Relaxed structures from a DFT study of these cases:
- tetrakis(tert-butoxo)hafnium adsorbed on a full inhibitor layer of 3-hexyne (bound by hexyne → C6H9* + ½ H2; 3.2 per nm²) on bare Ru(0001)
- the reaction Hf(OtBu)4 → C16H35HfO4* + H* (by C-H scission; Hf(OtBu)4 = tetrakis(tert-butoxo)hafnium) at a full inhibitor layer of 3-hexyne (bound by hexyne → C6H9* + ½ H2; 3.2 per nm²) on bare Ru(0001)
- the reaction Hf(OtBu)4 → Hf(OtBu)3* + OtBu* (Hf(OtBu)4 = tetrakis(tert-butoxo)hafnium) at a full inhibitor layer of 3-hexyne (bound by hexyne → C6H9* + ½ H2; 3.2 per nm²) on bare Ru(0001)
- tetrakis(tert-butoxo)hafnium adsorbed on a full inhibitor layer of 3-hexyne (bound by hexyne → C6H9* + ½ H2; 3.2 per nm²), less one molecule per cell, on bare Ru(0001)
- the reaction Hf(OtBu)4 → C16H35HfO4* + H* (by C-H scission; Hf(OtBu)4 = tetrakis(tert-butoxo)hafnium) at a full inhibitor layer of 3-hexyne (bound by hexyne → C6H9* + ½ H2; 3.2 per nm²), less one molecule per cell, on bare Ru(0001)
- the reaction Hf(OtBu)4 → Hf(OtBu)3* + OtBu* (Hf(OtBu)4 = tetrakis(tert-butoxo)hafnium) at a full inhibitor layer of 3-hexyne (bound by hexyne → C6H9* + ½ H2; 3.2 per nm²), less one molecule per cell, on bare Ru(0001)

They can include metastable forms and reference structures, such as a clean host or a free molecule. Learned potentials proposed many of the starting structures, and made any amorphous part.

A slab (C40H72HfO4Ru100), relaxed in r2SCAN+rVV10 with the first 50 atoms held:
217
Lattice="13.485 0 0 -6.7425 11.6784 0 0 0 32.5" pbc="T T F"
Ru 0 1.557 6
Ru 2.697 1.557 6
Ru 5.394 1.557 6
Ru 8.091 1.557 6
Ru 10.788 1.557 6
Ru -1.349 3.893 6
Ru 1.348 3.893 6
Ru 4.045 3.893 6
Ru 6.742 3.893 6
Ru 9.439 3.893 6
Ru -2.697 6.229 6
Ru 0 6.229 6
Ru 2.697 6.229 6
Ru 5.394 6.229 6
Ru 8.091 6.229 6
Ru -4.046 8.564 6
Ru -1.349 8.564 6
Ru 1.348 8.564 6
Ru 4.045 8.564 6
Ru 6.742 8.564 6
Ru -5.394 10.9 6
Ru -2.697 10.9 6
Ru 0 10.9 6
Ru 2.697 10.9 6
Ru 5.394 10.9 6
Ru 1.348 0.779 8.126
Ru 4.045 0.779 8.126
Ru 6.742 0.779 8.126
Ru 9.439 0.779 8.126
Ru 12.136 0.779 8.126
Ru 0 3.114 8.126
Ru 2.697 3.114 8.126
Ru 5.394 3.114 8.126
Ru 8.091 3.114 8.126
Ru 10.788 3.114 8.126
Ru -1.349 5.45 8.126
Ru 1.348 5.45 8.126
Ru 4.045 5.45 8.126
Ru 6.742 5.45 8.126
Ru 9.439 5.45 8.126
Ru -2.697 7.786 8.126
Ru 0 7.786 8.126
Ru 2.697 7.786 8.126
Ru 5.394 7.786 8.126
Ru 8.091 7.786 8.126
Ru -4.046 10.121 8.126
Ru -1.349 10.121 8.126
Ru 1.348 10.121 8.126
Ru 4.045 10.121 8.126
Ru 6.742 10.121 8.126
Ru 10.789 1.556 10.23
Ru -1.354 3.89 10.24
Ru 1.343 3.896 10.236
Ru 4.045 3.88 10.222
Ru 6.75 3.9 10.24
Ru 9.438 3.904 10.23
Ru 2.709 6.207 10.237
Ru -4.046 8.56 10.216
Ru 1.352 8.564 10.233
Ru 4.033 8.559 10.239
Ru 6.734 8.57 10.243
Ru -2.705 10.894 10.238
Ru -0.002 10.914 10.248
Ru 5.391 10.895 10.241
Ru -0.012 1.548 10.253
Ru 2.69 1.559 10.256
Ru 5.392 1.559 10.264
Ru 8.098 1.564 10.252
Ru -2.692 6.236 10.257
Ru -0.001 6.243 10.256
Ru 5.381 6.222 10.254
Ru 8.101 6.239 10.261
Ru -1.336 8.576 10.253
Ru -5.383 10.89 10.255
Ru 2.697 10.916 10.253
Ru 1.356 0.746 12.297
Ru 6.806 0.773 12.301
Ru 8.064 3.146 12.289
Ru 10.741 3.197 12.341
Ru -1.315 5.465 12.295
Ru 1.323 5.453 12.274
Ru 6.758 5.452 12.29
Ru 2.67 7.715 12.345
Ru 5.423 7.768 12.293
Ru 6.723 10.142 12.285
Ru -1.339 10.182 12.285
Ru 12.145 0.73 12.392
Ru 4.056 0.834 12.369
Ru 9.431 0.819 12.365
Ru 0.011 3.138 12.384
Ru 2.621 3.069 12.359
Ru 5.501 3.066 12.368
Ru 4.051 5.453 12.375
Ru 9.445 5.504 12.373
Ru -2.601 7.752 12.367
Ru -0.014 7.794 12.367
Ru 8.013 7.767 12.351
Ru -4.032 10.143 12.373
Ru 4.074 10.093 12.39
Ru 1.308 10.18 12.363
C 12.148 2.246 13.832
C 4.086 3.771 13.752
C -4.029 8.46 13.754
C 2.663 9.227 13.8
C 10.832 1.732 13.872
C 4.042 2.35 13.894
C 9.416 7.039 13.901
C 1.37 8.656 13.866
C -0.353 2.996 14.544
C 4.079 4.995 14.506
C -3.977 9.69 14.5
C 3.793 9.696 14.532
H 4.91 7.831 14.598
H -1.585 4.742 14.827
H 1.96 5.074 14.84
H 7.396 9.914 14.839
H 5.037 5.27 14.949
H -3.002 9.91 14.941
H 0.469 2.422 14.976
H 9.315 0.758 15.062
H 7.33 5.624 15.108
H -0.136 7.724 15.107
H -0.536 10.209 15.149
H 3.657 10.63 15.068
H 3.811 0.683 15.237
C 10.124 1.491 15.195
C 0.697 8.429 15.212
C 4.688 8.707 15.232
C 4.064 1.747 15.287
C -0.771 4.209 15.336
H 9.779 5.465 15.328
C 9.314 6.454 15.298
C -5.142 10.156 15.334
H 6.204 1.437 15.381
H 9.612 2.428 15.449
C 2.888 5.353 15.351
H 0.052 4.913 15.472
H 2.855 6.426 15.543
H 5.634 9.165 15.521
H -5.115 11.24 15.471
C 7.859 6.341 15.747
H 7.345 7.301 15.665
C 0.194 9.736 15.816
H 3.275 2.233 15.876
H 1.424 7.963 15.888
H 11.699 0.236 16.025
C 5.418 1.926 15.966
H 5.679 2.984 16.048
H -3.61 7.099 15.987
H 1.014 10.446 15.952
H 4.217 8.313 16.143
C 11.054 1.066 16.328
H -1.132 3.932 16.335
H 2.908 4.833 16.319
H -5.148 9.689 16.33
H 11.707 1.882 16.638
H 7.793 5.993 16.781
H -0.277 9.558 16.786
H 0.698 1.063 17.018
H 5.411 1.492 16.97
H 10.471 0.749 17.197
H 10.334 3.958 17.382
H 8.303 2.532 17.48
H 0.981 3.501 17.483
H 3.23 10.083 17.501
H 2.281 0.707 17.735
H 5.721 9.744 17.854
C 1.216 0.827 17.95
H 7.348 3.908 18.053
H 9.551 5.396 18.053
H 2.554 3.241 18.26
C 10.064 4.467 18.309
H 2.797 8.581 18.336
H -5.915 11.556 18.325
C 7.976 3.073 18.37
C 1.474 3.271 18.429
C 3.025 9.641 18.478
H 5.37 8.167 18.584
H -2.502 4.715 18.846
C 5.49 9.233 18.79
H 2.148 10.133 18.902
C 0.977 1.935 18.97
H 7.374 2.397 18.981
H 1.255 4.073 19.137
O -0.419 2.036 19.189
C 9.183 3.562 19.165
C 4.224 9.824 19.407
O 9.944 2.435 19.549
H 6.332 9.362 19.474
O 4.435 11.208 19.588
Hf 11.468 1.37 20.048
H 2.738 1.518 20.173
H 8.13 5.165 20.184
C 1.657 1.608 20.296
C 8.734 4.288 20.43
H 1.274 0.664 20.693
H 3.789 8.121 20.683
C 3.948 9.197 20.77
H 1.453 2.393 21.027
H 9.603 4.615 21.005
H 8.138 3.619 21.054
H 3.059 9.647 21.217
H 4.795 9.371 21.437
O 11.738 1.49 21.94
C 11.649 1.548 23.347
H 9.894 2.804 23.292
H -2.061 3.695 23.349
H 9.898 0.289 23.389
H 0.117 2.447 23.534
H 4.685 11.085 23.519
H 0.124 0.678 23.599
C 10.895 2.818 23.728
C 10.898 0.31 23.827
C -0.418 1.573 23.909
H 10.802 2.91 24.812
H 10.801 0.303 24.915
H -0.431 1.613 25

A slab (C40H72HfO4Ru100), relaxed in r2SCAN+rVV10 with the first 50 atoms held:
217
Lattice="13.485 0 0 -6.7425 11.6784 0 0 0 32.5" pbc="T T F"
Ru 0 1.557 6
Ru 2.697 1.557 6
Ru 5.394 1.557 6
Ru 8.091 1.557 6
Ru 10.788 1.557 6
Ru -1.349 3.893 6
Ru 1.348 3.893 6
Ru 4.045 3.893 6
Ru 6.742 3.893 6
Ru 9.439 3.893 6
Ru -2.697 6.229 6
Ru 0 6.229 6
Ru 2.697 6.229 6
Ru 5.394 6.229 6
Ru 8.091 6.229 6
Ru -4.046 8.564 6
Ru -1.349 8.564 6
Ru 1.348 8.564 6
Ru 4.045 8.564 6
Ru 6.742 8.564 6
Ru -5.394 10.9 6
Ru -2.697 10.9 6
Ru 0 10.9 6
Ru 2.697 10.9 6
Ru 5.394 10.9 6
Ru 1.348 0.779 8.126
Ru 4.045 0.779 8.126
Ru 6.742 0.779 8.126
Ru 9.439 0.779 8.126
Ru 12.136 0.779 8.126
Ru 0 3.114 8.126
Ru 2.697 3.114 8.126
Ru 5.394 3.114 8.126
Ru 8.091 3.114 8.126
Ru 10.788 3.114 8.126
Ru -1.349 5.45 8.126
Ru 1.348 5.45 8.126
Ru 4.045 5.45 8.126
Ru 6.742 5.45 8.126
Ru 9.439 5.45 8.126
Ru -2.697 7.786 8.126
Ru 0 7.786 8.126
Ru 2.697 7.786 8.126
Ru 5.394 7.786 8.126
Ru 8.091 7.786 8.126
Ru -4.046 10.121 8.126
Ru -1.349 10.121 8.126
Ru 1.348 10.121 8.126
Ru 4.045 10.121 8.126
Ru 6.742 10.121 8.126
Ru 2.695 1.547 10.238
Ru 10.791 1.542 10.237
Ru 0.002 1.556 10.231
Ru -1.359 3.886 10.24
Ru 1.334 3.904 10.206
Ru 4.049 3.881 10.214
Ru 9.426 3.898 10.241
Ru 2.707 6.214 10.226
Ru 5.384 6.226 10.249
Ru -4.047 8.565 10.213
Ru -1.333 8.582 10.24
Ru 1.348 8.567 10.231
Ru 4.031 8.565 10.239
Ru 6.734 8.57 10.248
Ru -2.705 10.895 10.236
Ru 5.393 1.55 10.259
Ru 8.1 1.57 10.261
Ru 6.749 3.892 10.258
Ru -2.696 6.234 10.272
Ru -0.001 6.247 10.253
Ru 8.104 6.228 10.258
Ru -5.383 10.886 10.254
Ru 0 10.911 10.259
Ru 2.697 10.908 10.258
Ru 5.387 10.895 10.26
Ru 1.342 0.747 12.282
Ru 6.793 0.764 12.309
Ru 2.63 3.083 12.298
Ru 10.764 3.089 12.348
Ru -1.316 5.476 12.292
Ru 1.341 5.456 12.258
Ru 4.031 5.467 12.35
Ru 6.74 5.512 12.303
Ru 2.669 7.726 12.332
Ru -2.613 7.77 12.343
Ru 5.422 7.767 12.288
Ru 6.728 10.129 12.29
Ru -1.35 10.187 12.285
Ru 12.181 0.731 12.361
Ru 4.038 0.831 12.379
Ru 9.463 0.806 12.35
Ru 5.404 3.06 12.39
Ru 8.141 3.137 12.442
Ru 0.041 3.177 12.356
Ru 9.465 5.535 12.366
Ru -0.025 7.79 12.357
Ru 8.006 7.755 12.359
Ru -4.027 10.148 12.368
Ru 4.066 10.079 12.415
Ru 1.311 10.16 12.367
H 6.692 3.903 13.283
C 4.002 3.778 13.745
C -4.089 8.478 13.741
C -1.335 2.545 13.812
C 2.656 9.182 13.83
C 3.82 2.365 13.938
C -3.964 7.067 13.914
C 1.36 8.627 13.856
C 11.222 1.524 14.004
H -1.486 5.238 14.436
C -0.364 3.353 14.483
C 3.982 5.019 14.472
C -3.98 9.697 14.494
C 8.512 3.411 14.578
C 3.795 9.624 14.561
H 6.67 1.109 14.678
H 9.572 3.229 14.734
H 4.836 7.718 14.652
H 8.351 4.474 14.756
H 1.857 5.177 14.757
H 8.369 0.706 14.936
H 4.932 5.302 14.925
H -0.298 7.742 14.92
H 7.405 9.911 14.86
H -3.006 9.829 14.963
H 0.388 2.829 15.075
C -0.845 4.634 15.114
C 0.618 8.305 15.145
H 3.661 10.545 15.115
H -2.343 11.668 15.128
H 2.365 1.661 15.266
C 3.432 1.905 15.34
H 5.748 3.299 15.291
C 2.786 5.406 15.293
C 4.671 8.617 15.266
C -5.131 10.25 15.291
H -0.343 10.233 15.304
H -5.144 11.342 15.278
C 7.509 1.199 15.388
H -0.027 5.275 15.443
H 9.927 5.547 15.401
C 9.606 6.588 15.35
H 5.732 11.297 15.437
C 10.959 1.164 15.452
H 7.468 6.283 15.523
H 2.804 6.474 15.503
H 5.644 9.037 15.52
H 10.071 0.551 15.577
C 7.769 2.662 15.694
H -3.102 7.182 15.849
H 1.241 7.645 15.755
C 4.177 0.71 15.917
C 0.26 9.563 15.924
H 10.752 2.083 16.007
H 3.505 2.753 16.029
H -1.491 4.426 15.98
C 12.171 0.46 16.059
H -0.464 1.139 16.136
C 6.477 3.35 16.093
C 8.279 6.76 16.083
H 8.018 7.813 16.182
H 4.205 8.278 16.203
H 1.163 10.104 16.217
H 7.227 0.659 16.294
H 6.673 4.395 16.334
H 2.752 4.874 16.256
H -5.099 9.931 16.343
H 5.119 1.01 16.366
H 3.58 0.216 16.685
O 8.62 2.728 16.85
H -0.306 9.312 16.825
H 6.055 2.87 16.982
H 11.935 0.095 17.061
H 8.322 6.316 17.081
H -1.191 6.326 17.4
H -0.084 4.089 17.839
H 9.372 0.188 17.942
H 5.315 5.174 18.066
H 6.19 6.712 18.137
O 10.821 4.343 18.362
Hf 9.072 3.5 18.542
C -1.449 6.397 18.458
H -2.382 6.959 18.548
H 7.053 0.824 18.687
C 5.683 5.953 18.736
C -0.342 4.183 18.895
H -0.658 6.95 18.971
H 2.609 10.464 19.029
C 2.851 11.527 18.958
O 7.731 4.764 19.094
C -1.619 5.003 19.058
H 3.919 11.654 19.143
H 4.825 6.417 19.229
H -0.488 3.18 19.304
H 0.496 4.652 19.417
C 7.292 0.504 19.705
O 9.13 2.038 19.807
C 6.637 5.359 19.771
H 0.239 11.141 19.817
H 5.565 3.493 19.917
C 8.788 0.666 19.965
H 7.727 7.194 20.089
H 6.72 1.115 20.405
C -2.003 5.103 20.533
C 5.932 4.277 20.583
H -2.924 5.684 20.64
C 7.186 6.453 20.681
H -2.169 4.104 20.945
H 5.083 4.688 21.134
H -1.221 5.591 21.119
H 6.379 6.957 21.216
H 6.628 3.827 21.294
C 9.135 0.263 21.393
H 7.873 6.024 21.413
H 10.199 0.416 21.576
H 2.155 10.891 21.571
H 8.572 0.873 22.102

A slab (C40H72HfO4Ru100), relaxed in r2SCAN+rVV10 with the first 50 atoms held:
217
Lattice="13.485 0 0 -6.7425 11.6784 0 0 0 32.5" pbc="T T F"
Ru 0 1.557 6
Ru 2.697 1.557 6
Ru 5.394 1.557 6
Ru 8.091 1.557 6
Ru 10.788 1.557 6
Ru -1.349 3.893 6
Ru 1.348 3.893 6
Ru 4.045 3.893 6
Ru 6.742 3.893 6
Ru 9.439 3.893 6
Ru -2.697 6.229 6
Ru 0 6.229 6
Ru 2.697 6.229 6
Ru 5.394 6.229 6
Ru 8.091 6.229 6
Ru -4.046 8.564 6
Ru -1.349 8.564 6
Ru 1.348 8.564 6
Ru 4.045 8.564 6
Ru 6.742 8.564 6
Ru -5.394 10.9 6
Ru -2.697 10.9 6
Ru 0 10.9 6
Ru 2.697 10.9 6
Ru 5.394 10.9 6
Ru 1.348 0.779 8.126
Ru 4.045 0.779 8.126
Ru 6.742 0.779 8.126
Ru 9.439 0.779 8.126
Ru 12.136 0.779 8.126
Ru 0 3.114 8.126
Ru 2.697 3.114 8.126
Ru 5.394 3.114 8.126
Ru 8.091 3.114 8.126
Ru 10.788 3.114 8.126
Ru -1.349 5.45 8.126
Ru 1.348 5.45 8.126
Ru 4.045 5.45 8.126
Ru 6.742 5.45 8.126
Ru 9.439 5.45 8.126
Ru -2.697 7.786 8.126
Ru 0 7.786 8.126
Ru 2.697 7.786 8.126
Ru 5.394 7.786 8.126
Ru 8.091 7.786 8.126
Ru -4.046 10.121 8.126
Ru -1.349 10.121 8.126
Ru 1.348 10.121 8.126
Ru 4.045 10.121 8.126
Ru 6.742 10.121 8.126
Ru 10.775 1.539 10.226
Ru -0.006 1.555 10.232
Ru 2.685 1.552 10.243
Ru -1.351 3.895 10.237
Ru 1.335 3.898 10.232
Ru 4.045 3.887 10.224
Ru 9.419 3.893 10.239
Ru 2.709 6.209 10.239
Ru 8.095 6.25 10.245
Ru -4.04 8.554 10.242
Ru -1.335 8.579 10.223
Ru 1.347 8.564 10.238
Ru 4.044 8.557 10.239
Ru -2.693 10.894 10.227
Ru -0.005 10.917 10.248
Ru 2.692 10.913 10.246
Ru 5.386 10.892 10.243
Ru 5.393 1.568 10.258
Ru 8.092 1.554 10.25
Ru 6.748 3.901 10.263
Ru -2.694 6.241 10.252
Ru -0.009 6.24 10.253
Ru 5.381 6.232 10.26
Ru 6.749 8.555 10.273
Ru -5.382 10.892 10.255
Ru 12.129 0.725 12.346
Ru 1.336 0.783 12.278
Ru 6.753 0.756 12.321
Ru 2.609 3.062 12.321
Ru 10.775 3.097 12.295
Ru 9.453 5.409 12.296
Ru -1.324 5.504 12.283
Ru 1.319 5.452 12.271
Ru 6.743 5.499 12.286
Ru 2.668 7.724 12.332
Ru 5.403 7.771 12.302
Ru 6.713 10.128 12.277
Ru -1.342 10.177 12.279
Ru 4.069 0.846 12.351
Ru 9.472 0.803 12.411
Ru 5.441 3.089 12.357
Ru -0.006 3.16 12.386
Ru 8.076 3.213 12.413
Ru 4.026 5.462 12.38
Ru -2.655 7.766 12.359
Ru -0.012 7.789 12.357
Ru 8.088 7.847 12.402
Ru 4.062 10.087 12.398
Ru -4.073 10.218 12.366
Ru 1.298 10.156 12.364
H 8.062 1.576 13.365
C 3.975 3.752 13.74
C 12.124 2.3 13.807
C 2.642 9.253 13.795
C 10.92 1.576 13.931
C 3.991 2.329 13.912
C 1.385 8.6 13.872
C -4.424 8.887 13.991
C 8.73 4.224 14.23
H 9.417 5.145 14.166
C -3.461 7.906 14.159
H 6.734 10.388 14.448
C -0.41 3.088 14.531
C 3.852 4.962 14.502
H 6.442 5.848 14.461
C 3.793 9.641 14.543
C -4.568 10.196 14.523
H 9.448 3.484 14.579
H 1.693 5.069 14.583
H 4.686 7.669 14.626
H -1.605 4.885 14.658
H 0.84 0.172 14.979
H 0.401 2.55 15.026
H 6.237 3.238 15.043
C -5.871 10.756 15.011
H -1.99 11.523 14.969
H 4.732 5.251 15.069
H -0.972 9.553 15.058
H -3.723 10.54 15.115
H 3.71 10.571 15.091
C 2.567 5.252 15.229
H 7.803 6.704 15.187
H 0.227 7.38 15.222
C 0.79 8.32 15.245
C 4.607 8.579 15.243
H 9.563 0.586 15.285
C 10.393 1.297 15.336
C 3.9 1.795 15.335
C -0.924 4.289 15.284
C 7.124 5.865 15.331
H 5.916 1.016 15.537
H 2.877 1.425 15.478
C 7.883 4.563 15.469
H -3.326 6.283 15.546
C -3.037 7.335 15.482
H -1.942 7.32 15.493
H 5.615 8.919 15.481
H -0.113 4.94 15.61
H 2.531 6.29 15.56
C 4.885 0.681 15.658
H 9.954 2.219 15.735
C -0.109 9.452 15.724
H 0.424 10.406 15.718
C 6.969 3.409 15.832
H 5.268 11.639 15.912
H 7.559 2.498 15.954
H 4.034 2.627 16.036
H 1.612 8.182 15.958
H 2.44 4.604 16.11
H 7.433 10.45 16.054
H -1.501 4 16.175
H 6.505 6.051 16.216
H 4.131 8.272 16.187
C 11.466 0.817 16.311
H 12.192 1.605 16.518
O 8.812 4.735 16.543
H 4.75 0.323 16.683
H -4.662 8.14 16.683
C -3.573 8.063 16.712
H -0.472 9.255 16.737
H 6.448 3.621 16.773
H -3.17 9.075 16.794
H 11.01 0.524 17.26
H -0.447 6.198 17.47
H -3.297 7.515 17.616
H 8.754 0.429 17.694
H 7.117 1.074 17.875
H 6.806 7.675 18.011
H -0.256 3.772 18.178
C 7.95 0.614 18.409
Hf 9.169 4.568 18.43
H 5.455 5.605 18.433
C -0.529 6.468 18.524
H -1.103 7.393 18.599
O -2.485 5.116 18.707
H 0.874 11.333 18.81
H 0.475 6.65 18.916
O 8.889 2.742 18.95
C 6.911 7.83 19.087
C -0.41 4.058 19.221
C -1.222 5.349 19.298
H 7.868 8.322 19.271
O 7.928 5.687 19.369
H 6.108 8.49 19.422
C 8.436 1.533 19.527
C 5.549 5.767 19.51
H 10.433 0.715 19.594
H -0.945 3.25 19.725
H 0.566 4.179 19.695
H 4.689 6.349 19.846
C 6.856 6.492 19.82
H 6.471 2.328 19.932
H 5.53 4.796 20.01
C 9.604 0.903 20.279
C 7.29 1.86 20.481
H 2.567 11.635 20.738
C -1.442 5.761 20.751
H -2.069 6.654 20.794
H 6.913 0.956 20.964
H 9.952 1.577 21.064
H -0.493 5.976 21.247
H 7.63 2.553 21.254
H -1.943 4.959 21.299
C 7.02 6.691 21.323
H 7.973 7.179 21.533
H 6.215 7.309 21.726
H 7.006 5.725 21.832

A slab (C24H36Ru100), relaxed in r2SCAN+rVV10 with the first 50 atoms held:
160
Lattice="13.485 0 0 -6.7425 11.6784 0 0 0 25" pbc="T T F"
Ru 0 1.557 6
Ru 2.697 1.557 6
Ru 5.394 1.557 6
Ru 8.091 1.557 6
Ru 10.788 1.557 6
Ru -1.349 3.893 6
Ru 1.348 3.893 6
Ru 4.045 3.893 6
Ru 6.742 3.893 6
Ru 9.439 3.893 6
Ru -2.697 6.229 6
Ru 0 6.229 6
Ru 2.697 6.229 6
Ru 5.394 6.229 6
Ru 8.091 6.229 6
Ru -4.046 8.564 6
Ru -1.349 8.564 6
Ru 1.348 8.564 6
Ru 4.045 8.564 6
Ru 6.742 8.564 6
Ru -5.394 10.9 6
Ru -2.697 10.9 6
Ru 0 10.9 6
Ru 2.697 10.9 6
Ru 5.394 10.9 6
Ru 1.348 0.779 8.126
Ru 4.045 0.779 8.126
Ru 6.742 0.779 8.126
Ru 9.439 0.779 8.126
Ru 12.136 0.779 8.126
Ru 0 3.114 8.126
Ru 2.697 3.114 8.126
Ru 5.394 3.114 8.126
Ru 8.091 3.114 8.126
Ru 10.788 3.114 8.126
Ru -1.349 5.45 8.126
Ru 1.348 5.45 8.126
Ru 4.045 5.45 8.126
Ru 6.742 5.45 8.126
Ru 9.439 5.45 8.126
Ru -2.697 7.786 8.126
Ru 0 7.786 8.126
Ru 2.697 7.786 8.126
Ru 5.394 7.786 8.126
Ru 8.091 7.786 8.126
Ru -4.046 10.121 8.126
Ru -1.349 10.121 8.126
Ru 1.348 10.121 8.126
Ru 4.045 10.121 8.126
Ru 6.742 10.121 8.126
Ru 10.788 1.555 10.231
Ru -1.354 3.891 10.239
Ru 1.344 3.896 10.237
Ru 4.044 3.88 10.222
Ru 6.75 3.9 10.238
Ru 9.437 3.906 10.227
Ru 2.709 6.208 10.239
Ru -4.046 8.561 10.217
Ru 1.353 8.563 10.232
Ru 4.034 8.559 10.24
Ru 6.733 8.57 10.243
Ru -2.705 10.892 10.237
Ru -0.003 10.915 10.246
Ru 5.39 10.896 10.243
Ru -0.012 1.548 10.253
Ru 2.689 1.559 10.256
Ru 5.392 1.56 10.262
Ru 8.099 1.564 10.252
Ru -2.692 6.236 10.257
Ru -0.001 6.242 10.255
Ru 5.382 6.222 10.253
Ru 8.102 6.241 10.263
Ru -1.335 8.576 10.25
Ru -5.383 10.89 10.255
Ru 2.697 10.915 10.254
Ru 1.356 0.745 12.297
Ru 6.806 0.773 12.3
Ru 8.065 3.148 12.287
Ru 10.738 3.195 12.338
Ru -1.315 5.465 12.295
Ru 1.324 5.452 12.274
Ru 6.757 5.452 12.288
Ru 2.677 7.714 12.348
Ru 5.424 7.767 12.293
Ru 6.72 10.14 12.287
Ru -1.339 10.183 12.284
Ru 12.14 0.732 12.39
Ru 4.058 0.833 12.365
Ru 9.431 0.822 12.369
Ru 0.013 3.136 12.385
Ru 2.619 3.068 12.362
Ru 5.499 3.068 12.361
Ru 4.053 5.454 12.377
Ru 9.442 5.504 12.371
Ru -2.6 7.753 12.369
Ru -0.016 7.793 12.364
Ru 8.009 7.767 12.357
Ru -4.035 10.143 12.376
Ru 4.073 10.09 12.398
Ru 1.306 10.177 12.36
C 12.131 2.265 13.82
C 4.079 3.766 13.751
C -4.033 8.466 13.757
C 2.647 9.242 13.8
C 10.825 1.727 13.873
C 4.056 2.344 13.892
C -4.051 7.044 13.901
C 1.366 8.641 13.859
C -0.36 2.996 14.542
C 4.083 4.988 14.508
C -3.981 9.696 14.505
C 3.755 9.736 14.547
H 4.859 7.878 14.741
H -1.464 4.841 14.759
H 1.962 5.13 14.819
H -3.004 9.916 14.94
H 7.394 9.925 14.861
H 0.436 2.401 14.99
H 5.043 5.251 14.955
H 3.59 10.684 15.046
H 9.317 0.78 15.093
H 7.432 5.51 15.114
H -0.124 7.678 15.094
H -0.589 10.152 15.11
H 6.23 1.256 15.244
C 10.145 1.49 15.214
C 0.688 8.406 15.201
H 3.791 0.698 15.251
C 4.121 1.74 15.283
C -0.763 4.217 15.331
C 2.893 5.363 15.348
H 9.891 5.491 15.318
C 9.367 6.45 15.297
C 4.632 8.785 15.32
C -5.14 10.153 15.354
H 9.665 2.435 15.497
H -5.107 11.234 15.516
H 0.098 4.833 15.589
H 2.896 6.43 15.57
H 5.575 9.256 15.599
H 7.357 7.174 15.704
C 7.927 6.244 15.761
C 0.144 9.703 15.79
C 5.528 1.818 15.869
H 3.415 2.28 15.926
H 5.88 2.852 15.906
H 1.421 7.963 15.885
H 0.943 10.436 15.929
H 11.736 0.207 15.957
H -3.592 7.125 15.986
H 4.137 8.458 16.247
C 11.102 1.024 16.31
H -1.268 3.943 16.267
H 2.883 4.817 16.303
H -5.139 9.662 16.337
H 11.763 1.831 16.623
H 7.899 5.874 16.788
H -0.336 9.519 16.754
H 5.55 1.403 16.879
H 10.547 0.679 17.185
